Relaxed point defects in BiMgO3 (R3)

Each is one defect in a periodic cell, named by the atoms that it adds and removes. Nearby atoms may have rearranged, and its site needn't be the most stable one. Unless it was free, the lattice is the bulk crystal's, which may come from another functional.

Bi in place of one O atom (Bi13Mg12O35, charge +3), loosely relaxed in r2SCAN:
60
Lattice="5.542 -6.3994 -4.7386 -2.771 7.9992 -4.7386 5.542 6.3994 4.7386" pbc="T T T"
Bi 2.813 1.655 -9.404
O 4.559 -1.724 -6.754
O 4.589 1.858 -6.591
O 1.659 3.131 -6.551
Bi 5.778 6.372 -5.712
Bi 2.771 1.538 -5.571
Bi -0.044 6.469 -5.587
Bi 3.059 4.835 -5.373
Bi 5.766 3.142 -4.684
O 5.829 -1.681 -4.223
O 1.278 5.165 -4.24
O 1.214 1.378 -4.127
O -1.476 6.167 -4.078
O 6.082 7.749 -4.129
O 0.66 7.796 -4.081
O 6.561 -4.212 -4.002
O 3.776 0.526 -4.048
O 6.764 1.425 -4.006
O 3.254 3.186 -4.039
O 6.594 5.067 -4.01
O 3.914 6.028 -3.853
Mg 0.048 9.486 -3.321
Mg 5.514 0.048 -3.167
Mg 8.373 4.78 -3.204
Mg 5.508 9.492 -3.208
Mg 5.083 -3.17 -3.087
Mg 2.755 4.845 -2.67
Mg 2.791 1.625 -2.561
Mg 5.6 6.307 -2.613
Mg 8.295 1.611 -2.488
Mg -0.017 6.481 -2.544
O 4.521 -1.511 -1.942
O 7.162 0.007 -1.781
O 7.576 6.259 -1.811
O 4.829 11.083 -1.755
O 1.731 0.075 -1.705
O 1.981 3.335 -1.652
O 7.377 3.411 -1.708
O 4.691 8.154 -1.732
O 1.674 9.478 -1.693
O 4.726 1.541 -1.647
O 1.845 6.252 -1.581
O 4.401 4.825 -1.503
Bi 0.023 3.181 -0.993
Bi 2.832 7.906 -0.776
Bi 5.514 3.264 -0.716
Bi 8.344 4.768 -0.061
Bi 5.689 0.113 -0.019
Bi 5.488 9.576 0.024
O 9.355 2.743 0.329
Bi 2.648 4.751 0.283
O 6.485 1.967 0.746
O 6.267 4.643 0.722
O 3.72 6.699 0.737
O 3.331 9.39 0.673
O 4.022 3.035 0.869
Mg 5.618 6.388 1.582
Mg 5.649 3.211 2.255
O 4.829 7.831 2.907
O 4.984 5.052 3.084

Bi in place of one O atom (Bi13Mg12O35, charge +5), loosely relaxed in r2SCAN:
60
Lattice="5.542 -6.3994 -4.7386 -2.771 7.9992 -4.7386 5.542 6.3994 4.7386" pbc="T T T"
Bi 2.827 1.609 -9.405
O 4.386 -1.67 -6.553
O 4.583 1.844 -6.551
O 1.626 3.121 -6.561
Bi 5.771 6.419 -5.744
Bi 2.758 1.541 -5.58
Bi -0.006 6.459 -5.569
Bi 3.091 4.772 -5.342
Bi 5.809 3.21 -4.712
O 3.692 -3.393 -4.343
O 5.904 -1.707 -4.192
O 1.303 5.076 -4.213
O 6.065 7.814 -4.155
O 3.646 0.13 -4.14
O 1.248 1.391 -4.114
O 0.7 7.784 -4.06
O 6.458 -4.281 -3.999
O 6.72 1.445 -4.032
O 3.359 3.023 -4.038
O 6.617 5.153 -4.028
O -1.398 6.125 -4.043
O 3.904 6.001 -3.842
Mg 0.055 9.496 -3.35
Mg 8.387 4.795 -3.298
Mg 5.514 0.024 -3.159
Mg 5.469 9.534 -3.206
Mg 5.067 -3.13 -3.046
Mg 2.746 4.862 -2.639
Mg 5.567 6.326 -2.636
Mg 2.755 1.607 -2.523
Mg 8.302 1.613 -2.52
Mg -0.018 6.52 -2.505
O 4.604 -1.519 -1.851
O 7.169 0.031 -1.813
O 7.57 6.206 -1.784
O 4.669 8.162 -1.758
O 1.732 0.071 -1.655
O 4.697 1.492 -1.699
O 1.996 3.333 -1.651
O 7.367 3.429 -1.745
O 1.682 9.488 -1.732
O 4.832 11.075 -1.729
O 4.42 4.829 -1.485
O 1.835 6.241 -1.545
Bi 0.072 3.205 -0.962
Bi 2.819 7.923 -0.794
Bi 5.48 3.216 -0.749
Bi 8.298 4.77 -0.266
Bi 5.712 0.082 -0.018
Bi 5.474 9.568 -0.01
Bi 2.695 4.832 0.315
O 6.464 1.998 0.714
O 6.418 4.688 0.663
O 3.755 6.758 0.74
O 3.303 9.411 0.659
O 4.041 3.071 0.854
Mg 5.655 6.41 1.592
Mg 5.654 3.192 2.27
O 4.986 5.057 3.017
O 4.806 7.871 2.991

Bi in place of one O atom (Bi13Mg12O35, charge +7), loosely relaxed in r2SCAN:
60
Lattice="5.542 -6.3994 -4.7386 -2.771 7.9992 -4.7386 5.542 6.3994 4.7386" pbc="T T T"
O 4.408 -1.59 -6.609
O 4.636 1.914 -6.451
O 1.618 3.15 -6.544
Bi 5.774 6.367 -5.725
Bi 2.771 1.561 -5.586
Bi 0.002 6.451 -5.542
Bi 3.077 4.812 -5.343
Bi 5.804 3.13 -4.59
O 3.69 -3.391 -4.421
O 3.677 0.111 -4.166
O 1.254 5.086 -4.207
O 6.392 7.876 -4.216
O 6.335 -4.541 -4.064
O 5.98 -1.872 -4.114
O 1.29 1.392 -4.106
O -1.628 6.426 -4.061
O 6.771 1.342 -4.008
O 3.341 3.08 -4.033
O 6.554 5.183 -4.012
O 0.655 7.755 -4.026
O 3.915 6.078 -3.849
Mg 8.343 4.861 -3.316
Mg 0.071 9.47 -3.278
Mg 5.491 9.513 -3.215
Mg 5.529 -0.051 -3.148
Mg 5.011 -3.242 -3.047
Mg 2.749 4.859 -2.64
Mg 5.558 6.273 -2.551
Mg 2.767 1.644 -2.526
Mg 8.28 1.597 -2.527
Mg -0.008 6.579 -2.428
O 4.573 -1.552 -1.876
O 7.351 3.449 -1.766
O 7.55 6.217 -1.763
O 4.693 8.159 -1.787
O 7.195 0.011 -1.704
O 1.721 0.077 -1.662
O 4.703 1.49 -1.724
O 1.639 9.491 -1.696
O 4.794 11.091 -1.656
O 1.992 3.333 -1.607
O 4.409 4.809 -1.468
O 1.851 6.239 -1.54
Bi 0.039 3.274 -1.019
Bi 2.82 7.939 -0.803
Bi 5.484 3.191 -0.743
Bi 8.276 4.787 -0.279
Bi 0.075 0.072 -0.199
Bi 5.666 0.089 -0.007
Bi 5.477 9.528 -0.011
Bi 2.759 4.851 0.303
O 3.295 9.453 0.648
O 6.485 1.969 0.732
O 6.413 4.658 0.667
O 3.804 6.796 0.71
O 4.036 3.053 0.865
Mg 5.662 6.396 1.46
Mg 5.651 3.144 2.276
O 4.984 5.093 2.994
O 4.84 7.872 2.957

Bi in place of one O atom (Bi13Mg12O35, charge -1), loosely relaxed in r2SCAN:
60
Lattice="5.542 -6.3994 -4.7386 -2.771 7.9992 -4.7386 5.542 6.3994 4.7386" pbc="T T T"
O 4.543 -1.732 -6.714
O 4.997 1.792 -6.474
O 1.512 3.589 -6.5
Bi 2.793 1.472 -5.791
Bi 5.834 6.233 -5.649
Bi -0.069 6.447 -5.513
Bi 3 4.792 -5.306
Bi 5.528 -6.277 -4.746
Bi 2.777 -1.607 -4.747
Bi 5.747 3.008 -4.661
O 5.771 -1.674 -4.188
O 1.234 5.225 -4.159
O 3.76 0.482 -4.128
O 1.235 1.311 -4.104
O 6.814 1.283 -4.093
O 0.75 7.841 -4.086
O 6.127 7.76 -4.135
O 6.564 5.104 -3.952
O -1.51 6.285 -3.957
O 6.558 -4.21 -3.861
O 3.209 3.243 -3.934
O 3.828 6.144 -3.75
Mg 5.472 0.076 -3.192
Mg 8.361 4.734 -3.194
Mg 0.11 9.527 -3.22
Mg 5.027 -3.101 -3.054
Mg 5.538 9.514 -3.147
Mg 2.751 1.575 -2.687
Mg 8.307 1.567 -2.666
Mg 2.795 4.729 -2.598
Mg 5.622 6.294 -2.562
Mg 0.093 6.413 -2.483
O 4.492 -1.457 -1.905
O 7.213 -0.075 -1.911
O 4.729 1.542 -1.786
O 1.747 0.037 -1.721
O 1.959 3.179 -1.653
O 7.381 3.243 -1.702
O 7.543 5.948 -1.703
O 5.045 8.152 -1.685
O 1.338 10.108 -1.654
O 4.654 11.175 -1.702
O 4.482 4.831 -1.565
O 1.813 5.931 -1.449
Bi 2.844 7.973 -1.06
Bi 0.035 3.19 -0.963
Bi 5.498 3.238 -0.767
Bi 5.747 0.074 -0.113
Bi 5.532 9.449 0.051
O 9.419 2.662 0.306
Bi 2.579 4.955 0.38
O 3.794 6.764 0.596
O 3.303 9.408 0.619
O 4.012 3.056 0.694
O 6.232 4.64 0.702
O 6.464 1.914 0.83
Mg 5.599 6.396 1.527
Mg 5.562 3.278 2.214
O 4.832 7.856 2.846
O 4.956 5.094 3.039

Bi in place of one O atom (Bi13Mg12O35, charge -3), loosely relaxed in r2SCAN:
60
Lattice="5.542 -6.3994 -4.7386 -2.771 7.9992 -4.7386 5.542 6.3994 4.7386" pbc="T T T"
O 1.517 3.823 -6.901
O 4.412 -1.32 -6.596
O 4.718 1.908 -6.598
O 4.928 4.788 -6.458
Bi 2.475 1.864 -5.856
Bi 0.138 6.097 -5.939
Bi 5.737 6.387 -5.353
Bi 5.431 3.04 -4.825
Bi 2.818 -1.383 -4.734
O 0.277 7.942 -4.293
O 3.563 0.522 -4.164
O 0.983 1.639 -4.17
O 3.295 3.189 -4.245
O 1.046 5.259 -4.186
O -1.593 6.085 -4.173
O 5.88 -1.639 -4.061
O 6.671 1.159 -4.119
Bi -0.303 3.432 -4.087
O 4.025 6.264 -4.082
O 6.429 5.031 -3.897
O 6.301 7.779 -3.745
Mg 5.313 0.051 -3.219
Mg 2.781 4.889 -3.214
Mg 8.251 4.84 -3.095
Mg 0.132 9.648 -3.147
Mg 8.242 1.402 -2.867
Mg -0.087 6.551 -2.767
Mg 2.712 1.72 -2.73
Mg 5.86 -2.994 -2.532
Mg 5.45 6.231 -2.454
Mg 5.295 9.348 -2.443
O 1.823 6.344 -1.973
O 1.616 0.24 -1.913
O 1.991 3.482 -1.902
O 1.741 9.451 -1.891
O 4.685 1.412 -1.819
O 5.092 -1.297 -1.681
O 7.914 3.069 -1.713
O 4.223 4.85 -1.687
O 7.292 5.901 -1.564
O 4.603 7.808 -1.633
O 7.545 0.216 -1.347
O 4.452 10.586 -1.272
Bi 5.661 3.27 -0.968
Bi 0.095 3.427 -0.952
Bi 2.694 7.862 -0.91
Bi 8.804 1.753 -0.192
Bi 5.365 0.03 -0.014
Bi 0.702 0.134 -0.019
Bi 2.867 4.601 0.046
O 3.675 6.583 0.594
O 3.075 9.312 0.601
O 1.235 2.264 0.703
O 4.183 2.935 0.677
O 6.782 1.905 0.843
O 6.315 4.699 0.887
Mg 5.527 6.429 1.582
Mg 5.604 3.13 2.186
O 4.505 7.634 2.831
O 4.7 4.828 3.008

Bi in place of one O atom (Bi13Mg12O35, charge +2, atomic moments summing to 0.9 μB), loosely relaxed in r2SCAN:
60
Lattice="5.542 -6.3994 -4.7386 -2.771 7.9992 -4.7386 5.542 6.3994 4.7386" pbc="T T T"
O 4.567 -1.714 -6.762
O 4.798 1.874 -6.576
O 1.547 3.329 -6.559
Bi 2.779 1.499 -5.676
Bi 5.79 6.364 -5.684
Bi -0.058 6.469 -5.589
Bi 3.046 4.782 -5.354
Bi 5.561 -6.333 -4.705
Bi 5.734 3.062 -4.701
O 5.823 -1.674 -4.215
O 1.279 5.181 -4.216
O 3.771 0.517 -4.058
O 1.202 1.396 -4.107
O -1.486 6.201 -4.051
O 6.097 7.749 -4.108
O 0.673 7.803 -4.116
O 6.552 -4.204 -3.971
O 6.777 1.371 -4.017
O 6.581 5.047 -4.049
O 3.277 3.244 -3.944
O 3.918 6.052 -3.859
Mg 0.058 9.475 -3.323
Mg 5.489 0.04 -3.157
Mg 8.355 4.766 -3.21
Mg 5.51 9.515 -3.201
Mg 5.044 -3.142 -3.079
Mg 2.786 4.834 -2.666
Mg 2.775 1.637 -2.622
Mg 5.598 6.271 -2.619
Mg 0.036 6.479 -2.559
Mg 8.288 1.592 -2.488
O 4.523 -1.501 -1.922
O 7.153 0.003 -1.774
O 7.515 6.095 -1.781
O 4.765 11.129 -1.754
O 1.728 0.084 -1.718
O 4.715 1.543 -1.667
O 7.367 3.36 -1.713
O 4.716 8.152 -1.73
O 1.729 9.5 -1.678
O 1.969 3.343 -1.634
O 1.885 6.248 -1.588
O 4.407 4.832 -1.493
Bi 0.001 3.191 -0.982
Bi 2.854 7.918 -0.773
Bi 5.508 3.25 -0.724
Bi 8.319 4.789 -0.052
Bi 5.706 0.092 -0.022
Bi 5.531 9.578 0.032
O 9.359 2.741 0.307
Bi 2.64 4.757 0.284
O 6.242 4.65 0.713
O 3.731 6.689 0.733
O 3.342 9.37 0.703
O 6.488 1.97 0.751
O 4.014 3.03 0.869
Mg 5.617 6.403 1.572
Mg 5.634 3.216 2.249
O 4.823 7.826 2.907
O 4.982 5.059 3.076

Bi in place of one O atom (Bi13Mg12O35, charge +8, atomic moments summing to 0.9 μB), loosely relaxed in r2SCAN:
60
Lattice="5.542 -6.3994 -4.7386 -2.771 7.9992 -4.7386 5.542 6.3994 4.7386" pbc="T T T"
O 4.398 -1.594 -6.616
O 1.642 3.17 -6.528
O 4.661 1.921 -6.436
Bi 5.799 6.369 -5.711
Bi 2.778 1.558 -5.587
Bi -0.001 6.424 -5.564
Bi 3.082 4.803 -5.354
Bi 5.806 3.098 -4.571
O 3.672 0.104 -4.178
O 1.257 5.093 -4.221
O 6.409 7.883 -4.217
O 6.355 -4.539 -4.066
O 5.973 -1.876 -4.124
O 1.299 1.39 -4.103
O 6.778 1.313 -3.993
O 3.364 3.093 -4.026
O 6.508 5.189 -4.001
O -1.574 6.459 -4.042
O 0.748 7.767 -4.049
O 3.855 6.207 -3.871
Mg 8.336 4.88 -3.334
Mg 0.092 9.477 -3.265
Mg 5.506 -0.067 -3.185
Mg 5.487 9.502 -3.207
Mg 5.015 -3.252 -3.064
Mg 2.727 4.878 -2.649
Mg 2.755 1.649 -2.523
Mg 8.275 1.614 -2.521
Mg 5.548 6.304 -2.529
Mg 0.001 6.572 -2.413
O 4.594 -1.54 -1.858
O 7.331 3.44 -1.771
O 7.55 6.219 -1.772
O 4.712 8.162 -1.757
O 7.124 0.012 -1.679
O 1.743 0.071 -1.654
O 4.69 1.479 -1.705
O 1.636 9.493 -1.681
O 4.793 11.064 -1.667
O 1.987 3.344 -1.612
O 4.397 4.824 -1.494
O 1.845 6.241 -1.53
Bi 0.034 3.271 -1.031
Bi 5.468 3.206 -0.752
Bi 2.826 7.935 -0.795
Bi 8.275 4.781 -0.295
Bi 0.09 0.088 -0.202
Bi 5.634 0.09 -0.066
Bi 5.478 9.517 0.008
O 9.22 3.003 0.313
Bi 2.744 4.849 0.291
O 6.453 1.897 0.726
O 6.418 4.621 0.67
O 3.796 6.782 0.726
O 3.287 9.454 0.655
O 4.044 3.063 0.862
Mg 5.663 6.378 1.454
Mg 5.645 3.127 2.282
O 5.014 5.079 3.018
O 4.847 7.864 2.952

O in place of one Mg atom (Bi12Mg11O37, charge +2, atomic moments summing to 1.7 μB), loosely relaxed in r2SCAN:
60
Lattice="5.542 -6.3994 -4.7386 -2.771 7.9992 -4.7386 5.542 6.3994 4.7386" pbc="T T T"
O 4.344 -1.659 -6.466
O 4.516 1.554 -6.46
O 4.764 4.904 -6.536
O 1.656 3.201 -6.443
Bi 0.026 6.306 -5.623
Bi 2.697 1.626 -5.5
Bi 5.644 6.464 -5.502
Bi 5.58 3.196 -5.174
Bi -0.004 3.222 -4.652
Bi 2.86 7.986 -4.712
Bi -2.632 8.004 -4.64
O 3.766 -3.146 -4.081
O 6.11 -1.657 -4.117
O 3.61 0.154 -4.058
O 6.703 1.461 -4.086
O 6.486 5.066 -4.112
O -1.482 6.052 -4.076
O 6.088 -4.326 -3.95
O 1.2 1.383 -4.01
O 3.457 2.982 -4.045
O 1.07 5.271 -4.037
O 4.061 6.255 -4.014
O 0.5 7.839 -3.951
O 6.241 7.864 -3.984
Mg 8.288 4.726 -3.307
Mg 5.509 0.05 -3.177
Mg 2.855 4.798 -3.175
Mg 5.567 9.626 -3.129
Mg 5.6 -3.086 -2.485
Mg 2.746 1.578 -2.482
Mg 8.316 1.58 -2.518
Mg -0.031 6.307 -2.519
Mg 5.53 6.382 -2.535
O 4.701 -1.401 -1.764
O 4.73 1.461 -1.775
O 1.707 -0.075 -1.729
O 1.859 3.355 -1.718
O 7.477 3.435 -1.735
O 4.446 4.761 -1.713
O 2.009 6.214 -1.693
O 7.501 6.22 -1.712
O 1.877 9.472 -1.749
O 4.743 10.997 -1.748
O 7.204 0.017 -1.633
O 4.723 8.139 -1.64
Bi 5.553 3.176 -0.877
Bi -0.055 3.205 -0.797
Bi 2.823 7.92 -0.74
Bi 8.268 4.847 -0.172
Bi 2.743 4.707 0.045
O 6.576 1.938 0.6
O 6.363 4.695 0.643
O 2.72 1.045 0.703
O 4.184 3.167 0.684
O 3.685 6.615 0.771
O 3.403 9.341 0.765
Mg 5.565 6.364 1.644
Mg 5.583 3.132 2.186
O 4.743 4.969 3.009
O 4.73 7.866 3.035

O in place of one Mg atom (Bi12Mg11O37, charge +4), loosely relaxed in r2SCAN:
60
Lattice="5.542 -6.3994 -4.7386 -2.771 7.9992 -4.7386 5.542 6.3994 4.7386" pbc="T T T"
O 4.361 -1.653 -6.454
O 4.608 1.635 -6.42
O 1.669 3.167 -6.439
O 4.718 4.761 -6.426
Bi 0.015 6.296 -5.636
Bi 2.72 1.595 -5.515
Bi 5.61 6.431 -5.502
Bi 5.548 3.186 -5.198
Bi -2.659 8.009 -4.658
Bi -0.001 3.234 -4.646
O 6.405 4.881 -4.16
O 3.798 -3.193 -4.07
O 6.125 -1.672 -4.093
O 3.604 0.148 -4.077
O 6.551 1.601 -4.143
O 3.657 3.027 -4.145
O 6.185 -4.348 -3.985
O 1.266 1.44 -3.988
O 1.081 5.307 -4.047
O -1.462 6.107 -4.048
O 4.038 6.281 -4.016
O 6.235 7.779 -3.965
O 0.532 7.953 -3.992
Mg 8.276 4.735 -3.292
Mg 5.489 0.046 -3.204
Mg 2.874 4.805 -3.181
Mg 5.539 9.584 -3.125
Mg 5.562 -3.137 -2.512
Mg 8.377 1.602 -2.45
Mg 0.008 6.329 -2.513
Mg 5.49 6.423 -2.472
Mg 2.74 1.538 -2.412
O 4.69 -1.408 -1.783
O 4.733 1.42 -1.755
O 1.886 3.377 -1.775
O 1.681 -0.092 -1.714
O 7.186 -0.017 -1.663
O 7.492 3.411 -1.71
O 4.458 4.771 -1.711
O 7.515 6.202 -1.725
O 2.002 6.272 -1.68
O 1.771 9.52 -1.691
O 4.725 10.982 -1.742
O 4.704 8.169 -1.613
Bi 5.549 3.164 -0.879
Bi -0.009 3.22 -0.807
Bi 2.805 7.961 -0.724
Bi 8.286 4.805 -0.163
Bi 5.6 -0.036 -0.033
Bi 2.757 4.735 0.023
O 6.526 1.858 0.609
O 2.83 1.172 0.654
O 4.154 3.134 0.662
O 6.369 4.668 0.65
O 3.627 6.676 0.797
O 3.392 9.357 0.778
Mg 5.565 6.38 1.628
Mg 5.553 3.136 2.178
O 4.703 4.944 3.012
O 4.768 7.87 3.039

O in place of one Mg atom (Bi12Mg11O37, charge -2), loosely relaxed in r2SCAN:
60
Lattice="5.542 -6.3994 -4.7386 -2.771 7.9992 -4.7386 5.542 6.3994 4.7386" pbc="T T T"
O 4.519 1.743 -6.709
O 1.638 3.087 -6.56
O 4.737 4.75 -6.647
O 4.391 -1.691 -6.512
Bi 2.727 1.478 -5.606
Bi 5.514 6.338 -5.515
Bi -0.002 6.377 -5.545
Bi 5.527 3.133 -4.765
Bi 2.788 -1.618 -4.696
Bi 0.084 3.177 -4.708
Bi -2.737 7.956 -4.709
Bi 2.781 8.024 -4.652
O 3.048 3.303 -4.438
O 3.924 0.337 -4.347
O 1.102 1.209 -4.309
O 3.948 -3.485 -4.092
O 6.51 5.012 -4.066
O -1.563 6.113 -4.065
O 0.539 7.895 -4.118
O 5.998 -1.722 -4.041
O 6.764 1.438 -3.998
O 0.986 5.234 -4.025
O 4.033 6.041 -4.017
O 6.079 7.777 -4.032
O 3.837 2.958 -3.231
Mg 8.311 4.756 -3.153
Mg 5.53 9.549 -3.152
Mg -0.038 9.594 -3.205
Mg 5.485 0.043 -3.127
Mg 2.773 4.828 -3.025
Mg 5.509 -3.211 -2.595
Mg -0.039 6.394 -2.58
Mg 8.315 1.579 -2.534
Mg 5.529 6.367 -2.534
O 4.608 -1.448 -1.792
O 7.502 6.185 -1.843
O 4.65 8.161 -1.76
O 1.723 9.504 -1.793
O 1.477 -0.275 -1.707
O 7.262 -0.108 -1.745
O 7.441 3.365 -1.709
O 1.792 3.681 -1.652
O 1.949 6.36 -1.718
O 4.778 11.019 -1.729
O 5.043 1.355 -1.599
O 4.447 4.888 -1.536
Bi -0.027 3.202 -0.819
Bi 5.52 3.217 -0.792
Bi 2.81 8.006 -0.77
Bi 2.7 4.771 0.152
O 0.971 2.002 0.628
O 6.515 1.958 0.718
O 3.977 2.93 0.669
O 6.114 4.599 0.737
O 3.732 6.792 0.729
O 3.389 9.458 0.687
Mg 5.563 6.377 1.574
Mg 5.557 3.173 2.187
O 4.603 4.911 3.011
O 4.765 7.882 2.963

O in place of one Mg atom (Bi12Mg11O37, charge -4), loosely relaxed in r2SCAN:
60
Lattice="5.542 -6.3994 -4.7386 -2.771 7.9992 -4.7386 5.542 6.3994 4.7386" pbc="T T T"
O 4.469 -1.791 -6.829
O 4.408 1.388 -6.48
O 1.765 3.169 -6.486
Bi -0.009 6.327 -5.875
Bi 5.722 6.606 -5.489
Bi 2.632 1.598 -5.404
Bi 5.577 3.2 -5.328
Bi 2.772 -1.569 -4.749
Bi 2.832 7.983 -4.717
O 5.82 -1.44 -4.328
O 6.581 1.537 -4.17
O 6.463 5.035 -4.164
O 1.079 5.15 -4.167
Bi -2.156 8.232 -4.235
O 3.45 3.044 -4.062
O -1.545 6.1 -4.144
O 4.036 6.194 -4.081
O 6.587 -3.886 -4.043
O 1.124 1.395 -3.958
O 0.626 7.549 -4.012
O -0.075 8.828 -3.965
O 3.957 -3.38 -3.911
O 6.211 7.826 -3.902
O 3.529 0.347 -3.822
Mg 8.236 4.801 -3.253
Mg 5.449 0.16 -3.158
Mg 2.818 4.786 -3.119
Mg 5.584 9.55 -3.087
Mg 5.547 -2.979 -2.553
Mg 8.246 1.691 -2.559
Mg 0.027 6.208 -2.65
Mg 5.528 6.333 -2.57
Mg 2.692 1.659 -2.416
O 7.578 -2.753 -2.044
O 7.406 3.438 -1.824
O 1.96 6.23 -1.806
O 1.917 9.361 -1.816
O 4.974 -1.259 -1.723
O 4.721 1.547 -1.729
O 1.834 3.403 -1.747
O 4.485 4.766 -1.73
O 7.434 6.269 -1.717
O 4.702 7.969 -1.658
O 4.629 10.694 -1.676
O 7.297 0.161 -1.641
O 1.468 0.263 -1.527
Bi -0.131 3.242 -0.852
Bi 5.573 3.245 -0.823
Bi 2.825 7.789 -0.761
Bi 5.412 9.701 0.146
Bi 2.575 4.426 0.383
O 6.677 2.048 0.574
O 4.21 3.032 0.703
O 3.249 9.393 0.673
O 6.311 4.735 0.793
O 3.594 6.65 0.845
Mg 5.488 6.43 1.809
Mg 5.605 3.062 2.171
O 4.721 4.887 2.932
O 4.575 7.995 2.973

O in place of one Mg atom (Bi12Mg11O37, charge +3, atomic moments summing to 0.9 μB), loosely relaxed in r2SCAN:
60
Lattice="5.542 -6.3994 -4.7386 -2.771 7.9992 -4.7386 5.542 6.3994 4.7386" pbc="T T T"
O 4.351 -1.655 -6.461
O 4.73 4.761 -6.45
O 4.596 1.635 -6.426
O 1.659 3.175 -6.432
Bi 0.015 6.297 -5.621
Bi 2.715 1.613 -5.509
Bi 5.607 6.431 -5.501
Bi 5.551 3.185 -5.209
Bi -2.65 8.016 -4.664
Bi 2.844 7.996 -4.72
Bi -0.017 3.237 -4.638
O 6.544 1.592 -4.153
O 3.664 3.043 -4.155
O 6.42 4.87 -4.176
O 3.78 -3.193 -4.074
O 6.082 -1.667 -4.091
O 3.608 0.166 -4.081
O -1.501 6.069 -4.058
O 6.139 -4.337 -3.963
O 1.275 1.449 -3.985
O 1.063 5.253 -4.031
O 4.065 6.254 -4.018
O 0.469 7.845 -3.976
O 6.247 7.779 -3.966
Mg 8.267 4.728 -3.29
Mg 5.483 0.042 -3.179
Mg 2.871 4.809 -3.157
Mg 5.555 9.591 -3.128
Mg 5.543 -3.114 -2.51
Mg 8.383 1.603 -2.459
Mg -0.006 6.321 -2.519
Mg 5.489 6.41 -2.482
Mg 2.743 1.539 -2.407
O 4.675 -1.411 -1.768
O 4.735 1.446 -1.767
O 1.887 3.36 -1.77
O 1.677 -0.096 -1.731
O 7.204 -0.013 -1.672
O 7.493 3.428 -1.723
O 4.468 4.772 -1.705
O 7.512 6.217 -1.726
O 1.994 6.287 -1.714
O 1.775 9.505 -1.708
O 4.732 10.98 -1.731
O 4.692 8.162 -1.644
Bi 5.565 3.169 -0.875
Bi -0.005 3.233 -0.792
Bi 2.808 7.939 -0.729
Bi 8.294 4.812 -0.157
Bi 2.784 4.715 0.068
O 2.78 1.091 0.633
O 6.596 1.909 0.593
O 6.382 4.708 0.645
O 4.229 3.151 0.687
O 3.659 6.699 0.798
O 3.364 9.361 0.761
Mg 5.571 6.394 1.626
Mg 5.585 3.14 2.174
O 4.697 4.956 3.011
O 4.773 7.887 3.041

O in place of one Mg atom (Bi12Mg11O37, charge +1, atomic moments summing to 0.9 μB), loosely relaxed in r2SCAN:
60
Lattice="5.542 -6.3994 -4.7386 -2.771 7.9992 -4.7386 5.542 6.3994 4.7386" pbc="T T T"
O 4.765 4.968 -6.591
O 4.327 -1.654 -6.48
O 4.488 1.528 -6.485
O 1.661 3.208 -6.446
Bi 0.026 6.307 -5.616
Bi 2.698 1.638 -5.492
Bi 5.646 6.477 -5.498
Bi 5.601 3.191 -5.207
Bi 2.862 7.998 -4.698
Bi -0.011 3.218 -4.645
Bi -2.633 8.017 -4.636
O 3.743 -3.16 -4.085
O 6.029 -1.656 -4.12
O 3.601 0.159 -4.055
O 6.724 1.446 -4.076
O 6.496 5.1 -4.107
O -1.487 6.054 -4.083
O 1.184 1.366 -4.015
O 3.421 2.974 -4.027
O 1.066 5.271 -4.033
O 4.059 6.257 -4.01
O 6.248 7.877 -3.982
O 6.083 -4.319 -3.941
O 0.496 7.836 -3.948
Mg 8.286 4.736 -3.309
Mg 5.504 0.056 -3.184
Mg 2.846 4.794 -3.143
Mg 5.578 9.621 -3.119
Mg 5.594 -3.054 -2.5
Mg 2.735 1.594 -2.493
Mg 8.314 1.582 -2.532
Mg -0.029 6.307 -2.518
Mg 5.541 6.365 -2.541
O 4.69 -1.394 -1.754
O 4.73 1.459 -1.788
O 1.928 9.448 -1.756
O 1.71 -0.069 -1.728
O 1.82 3.337 -1.734
O 7.473 3.442 -1.744
O 4.465 4.748 -1.719
O 1.999 6.224 -1.708
O 7.495 6.228 -1.702
O 4.748 10.999 -1.75
O 7.205 0.024 -1.628
O 4.741 8.128 -1.634
Bi 5.56 3.162 -0.88
Bi -0.064 3.224 -0.786
Bi 2.836 7.889 -0.732
Bi 8.27 4.846 -0.173
Bi 2.744 4.68 0.12
O 6.625 1.918 0.583
O 6.37 4.69 0.65
O 2.709 1.044 0.718
O 4.234 3.109 0.683
O 3.719 6.646 0.785
O 3.401 9.358 0.759
Mg 5.565 6.36 1.647
Mg 5.604 3.103 2.171
O 4.742 4.967 3
O 4.725 7.874 3.054

O in place of one Mg atom (Bi12Mg11O37, charge +5, atomic moments summing to 0.9 μB), loosely relaxed in r2SCAN:
60
Lattice="5.542 -6.3994 -4.7386 -2.771 7.9992 -4.7386 5.542 6.3994 4.7386" pbc="T T T"
O 4.397 -1.677 -6.427
O 4.592 1.644 -6.433
O 1.658 3.173 -6.406
O 4.724 4.746 -6.419
Bi 0.033 6.302 -5.646
Bi 2.719 1.598 -5.508
Bi 5.614 6.43 -5.508
Bi 5.547 3.181 -5.208
Bi -2.647 7.953 -4.654
Bi 2.843 7.972 -4.739
Bi 0.007 3.255 -4.646
O 6.554 1.583 -4.164
O 6.411 4.856 -4.161
O 3.821 -3.146 -4.062
O 6.356 -1.664 -4.11
O 3.639 0.146 -4.079
O 3.669 3.023 -4.138
O -1.497 6.041 -4.058
O 6.126 -4.357 -3.967
O 1.28 1.459 -3.969
O 1.085 5.27 -4.042
O 4.078 6.263 -4.019
O 6.252 7.793 -3.971
O 0.463 7.866 -3.979
Mg 8.261 4.693 -3.296
Mg 2.901 4.793 -3.291
Mg 5.535 0.036 -3.168
Mg 5.541 9.619 -3.132
Mg 5.587 -3.173 -2.457
Mg -0.038 6.303 -2.535
Mg 5.497 6.44 -2.492
Mg 2.771 1.523 -2.422
Mg 8.336 1.59 -2.433
O 4.735 -1.411 -1.79
O 1.679 -0.092 -1.73
O 4.732 1.471 -1.732
O 1.935 3.393 -1.7
O 7.471 3.42 -1.693
O 4.405 4.79 -1.712
O 2.019 6.238 -1.67
O 7.518 6.209 -1.721
O 1.754 9.521 -1.723
O 4.736 10.993 -1.748
O 7.203 0.011 -1.638
O 4.684 8.157 -1.631
Bi -0.029 3.166 -0.797
Bi 5.533 3.191 -0.845
Bi 2.796 7.99 -0.74
Bi 2.761 4.78 -0.168
Bi 8.278 4.823 -0.162
O 2.816 1.1 0.633
O 6.343 4.712 0.627
O 6.445 1.976 0.668
O 4.032 3.375 0.673
O 3.565 6.538 0.739
O 3.39 9.292 0.803
Mg 5.569 6.38 1.639
Mg 5.535 3.185 2.213
O 4.753 7.844 3.012
O 4.729 4.962 3.071
